Relaxed structures: P63/mmc Mg(0001) on C2/m Ta2Te3(20-1)

17 cells of Mg(0001) on 4 of Ta2Te3(20-1), with [5-720] along [1-32]; the film is strained by +2.1% and −2.6% in the plane and +0.2% along its normal. The learned potential PET-MAD placed the film on the substrate, for up to three pairs of terminations. DFT then relaxed up to 6 Å on each side of the interface, with the rest of the substrate held and the rest of the film rigid, and the same atoms of each slab alone.

The interface (Mg85Ta32Te48), relaxed in r2SCAN+rVV10:
165
Lattice="-5.2786 10.2702 0 -8.7977 -10.2702 0 0 0 38.4" pbc="T T F"
Te -8.797 -3.469 6.782
Te -5.278 -3.469 6.782
Te -7.037 6.801 6.782
Te -3.518 6.801 6.782
Te -10.561 -0.183 7.541
Te -7.042 -0.183 7.541
Te -3.523 -0.183 7.541
Te -5.283 10.087 7.541
Te -7.038 -7.047 7.62
Te -8.797 3.223 7.62
Te -5.278 3.224 7.62
Te -1.759 3.224 7.62
Ta -10.559 -4.421 8.729
Ta -7.04 -4.421 8.729
Ta -8.8 5.849 8.729
Ta -5.281 5.849 8.729
Ta -12.319 -1.868 9.078
Ta -8.8 -1.868 9.078
Ta -5.28 -1.868 9.078
Ta -1.762 -1.868 9.078
Ta -12.325 1.07 9.448
Ta -8.806 1.07 9.448
Ta -5.286 1.07 9.448
Ta -1.768 1.071 9.448
Ta -8.8 -6.638 9.762
Ta -10.559 3.633 9.762
Ta -7.04 3.633 9.762
Ta -3.521 3.633 9.762
Te -8.796 -4.027 10.867
Te -5.277 -4.027 10.867
Te -7.037 6.244 10.867
Te -3.518 6.244 10.867
Te -10.562 -0.616 10.983
Te -7.043 -0.615 10.983
Te -3.524 -0.615 10.983
Te -5.284 9.655 10.983
Te -7.038 -7.568 11.707
Te -8.798 2.702 11.707
Te -5.279 2.702 11.707
Te -1.759 2.702 11.707
Te -10.557 -3.085 14.129
Te -7.038 -3.085 14.129
Te -3.519 -3.085 14.129
Te -5.279 7.185 14.129
Te -12.314 0.203 14.841
Te -8.798 0.208 14.842
Te -5.282 0.22 14.831
Te -1.764 0.215 14.829
Te -8.803 -6.665 14.922
Te -10.567 3.589 14.922
Te -7.046 3.604 14.922
Te -3.524 3.619 14.918
Ta -8.794 -4.037 16.079
Ta -5.275 -4.045 16.069
Ta -7.037 6.234 16.074
Ta -3.517 6.243 16.085
Ta -10.551 -1.473 16.4
Ta -7.033 -1.467 16.387
Ta -3.527 -1.461 16.381
Ta -5.285 8.804 16.391
Ta -8.799 -8.808 16.732
Ta -7.039 1.472 16.744
Ta -3.522 1.483 16.733
Ta -10.558 1.459 16.751
Ta -10.563 -6.188 17.033
Ta -7.043 -6.198 17.033
Ta -8.81 4.077 17.028
Ta -5.286 4.085 17.029
Te -10.545 -3.603 18.239
Te -7.017 -3.603 18.216
Te -3.513 -3.594 18.207
Te -5.284 6.679 18.226
Te -12.323 -0.2 18.292
Te -8.78 -0.209 18.284
Te -5.275 -0.185 18.264
Te -1.78 -0.18 18.264
Te -8.809 -7.152 18.976
Te -10.565 3.137 18.995
Te -7.048 3.171 18.992
Te -3.529 3.17 18.998
Mg -6.365 -3.67 21.238
Mg -3.33 -3.122 21.228
Mg -11.417 -1.917 21.183
Mg -8.432 -1.27 21.158
Mg -5.388 -0.715 21.21
Mg -2.349 -0.148 21.233
Mg -13.447 0.49 21.201
Mg -5.589 7.704 21.205
Mg -9.366 -4.27 21.271
Mg -10.476 1.113 21.27
Mg -7.257 -6.68 21.428
Mg -7.481 1.667 21.428
Mg -6.536 4.767 21.438
Mg -3.545 5.346 21.353
Mg -10.294 -7.353 21.478
Mg -4.49 2.248 21.524
Mg -9.525 4.208 21.471
Mg -13.092 -1.265 23.832
Mg -10.098 -0.658 23.83
Mg -8.975 -6.055 23.925
Mg -5.976 -5.449 23.919
Mg -11.026 -3.653 23.887
Mg -8.035 -3.053 23.862
Mg -5.016 -2.475 23.862
Mg -2.001 -1.883 23.862
Mg -7.081 -0.08 23.871
Mg -4.068 0.507 23.904
Mg -1.082 1.14 23.874
Mg -12.181 1.769 23.85
Mg -9.191 2.376 23.898
Mg -6.185 2.983 23.947
Mg -8.23 5.421 23.932
Mg -5.217 6.015 23.915
Mg -3.176 3.595 23.955
Mg -10.281 -7.363 26.464
Mg -7.28 -6.759 26.464
Mg -9.35 -4.343 26.464
Mg -6.348 -3.739 26.464
Mg -3.346 -3.135 26.464
Mg -11.42 -1.926 26.464
Mg -8.418 -1.322 26.464
Mg -5.417 -0.718 26.464
Mg -2.415 -0.114 26.464
Mg -13.49 0.49 26.464
Mg -10.488 1.094 26.464
Mg -7.487 1.699 26.464
Mg -4.485 2.303 26.464
Mg -9.557 4.115 26.464
Mg -6.555 4.719 26.464
Mg -3.553 5.323 26.464
Mg -5.624 7.74 26.464
Mg -8.97 -6.096 29.061
Mg -5.968 -5.491 29.061
Mg -11.04 -3.679 29.061
Mg -8.038 -3.075 29.061
Mg -5.037 -2.471 29.061
Mg -2.035 -1.867 29.061
Mg -13.11 -1.262 29.061
Mg -10.108 -0.658 29.061
Mg -7.107 -0.054 29.061
Mg -4.105 0.55 29.061
Mg -1.104 1.154 29.061
Mg -12.178 1.758 29.061
Mg -9.177 2.362 29.061
Mg -6.175 2.966 29.061
Mg -3.174 3.571 29.061
Mg -8.245 5.383 29.061
Mg -5.244 5.987 29.061
Mg -10.281 -7.362 31.68
Mg -7.279 -6.758 31.68
Mg -9.35 -4.341 31.68
Mg -6.348 -3.737 31.68
Mg -3.346 -3.133 31.68
Mg -11.42 -1.925 31.68
Mg -8.418 -1.321 31.68
Mg -5.417 -0.717 31.68
Mg -2.415 -0.113 31.68
Mg -13.49 0.492 31.68
Mg -10.488 1.096 31.68
Mg -7.487 1.7 31.68
Mg -4.485 2.304 31.68
Mg -9.557 4.116 31.68
Mg -6.555 4.721 31.68
Mg -3.553 5.325 31.68
Mg -5.623 7.741 31.68

The strained slab of P63/mmc Mg(0001) alone (Mg85), relaxed in r2SCAN+rVV10:
85
Lattice="-5.2786 10.2702 0 -8.7977 -10.2702 0 0 0 24" pbc="T T F"
Mg -10.271 -7.356 6.789
Mg -7.27 -6.753 6.79
Mg -9.338 -4.339 6.799
Mg -6.338 -3.73 6.785
Mg -3.335 -3.13 6.794
Mg -11.41 -1.919 6.792
Mg -8.409 -1.316 6.79
Mg -5.407 -0.712 6.795
Mg -2.406 -0.105 6.789
Mg -13.477 0.498 6.791
Mg -10.479 1.103 6.791
Mg -7.477 1.705 6.79
Mg -4.475 2.309 6.793
Mg -9.544 4.121 6.793
Mg -6.546 4.727 6.794
Mg -3.544 5.332 6.79
Mg -5.614 7.749 6.786
Mg -8.957 -6.082 9.414
Mg -5.956 -5.477 9.403
Mg -11.025 -3.662 9.408
Mg -8.024 -3.06 9.408
Mg -5.023 -2.457 9.41
Mg -2.022 -1.851 9.406
Mg -13.098 -1.246 9.411
Mg -10.095 -0.644 9.407
Mg -7.094 -0.038 9.407
Mg -4.093 0.565 9.409
Mg -1.091 1.169 9.406
Mg -12.165 1.774 9.405
Mg -9.163 2.379 9.411
Mg -6.163 2.982 9.408
Mg -3.16 3.587 9.407
Mg -8.231 5.397 9.412
Mg -5.231 6.004 9.406
Mg -10.269 -7.359 11.999
Mg -7.267 -6.755 11.999
Mg -9.337 -4.338 11.999
Mg -6.336 -3.734 11.999
Mg -3.334 -3.13 11.999
Mg -11.407 -1.922 11.999
Mg -8.406 -1.318 11.999
Mg -5.404 -0.714 11.999
Mg -2.403 -0.11 11.999
Mg -13.477 0.495 11.999
Mg -10.476 1.099 11.999
Mg -7.474 1.703 11.999
Mg -4.473 2.307 11.999
Mg -9.544 4.119 11.999
Mg -6.543 4.724 11.999
Mg -3.541 5.328 11.999
Mg -5.611 7.744 11.999
Mg -8.958 -6.091 14.596
Mg -5.956 -5.487 14.596
Mg -11.028 -3.675 14.596
Mg -8.026 -3.071 14.596
Mg -5.024 -2.466 14.596
Mg -2.023 -1.862 14.596
Mg -13.098 -1.258 14.596
Mg -10.096 -0.654 14.596
Mg -7.094 -0.05 14.596
Mg -4.093 0.554 14.596
Mg -1.091 1.158 14.596
Mg -12.166 1.762 14.596
Mg -9.165 2.367 14.596
Mg -6.163 2.971 14.596
Mg -3.162 3.575 14.596
Mg -8.233 5.387 14.596
Mg -5.231 5.991 14.596
Mg -10.269 -7.358 17.215
Mg -7.267 -6.754 17.215
Mg -9.337 -4.337 17.215
Mg -6.336 -3.733 17.215
Mg -3.334 -3.129 17.215
Mg -11.407 -1.921 17.215
Mg -8.406 -1.317 17.215
Mg -5.404 -0.712 17.215
Mg -2.403 -0.108 17.215
Mg -13.477 0.496 17.215
Mg -10.476 1.1 17.215
Mg -7.474 1.704 17.215
Mg -4.473 2.308 17.215
Mg -9.544 4.121 17.215
Mg -6.543 4.725 17.215
Mg -3.541 5.329 17.215
Mg -5.611 7.746 17.215
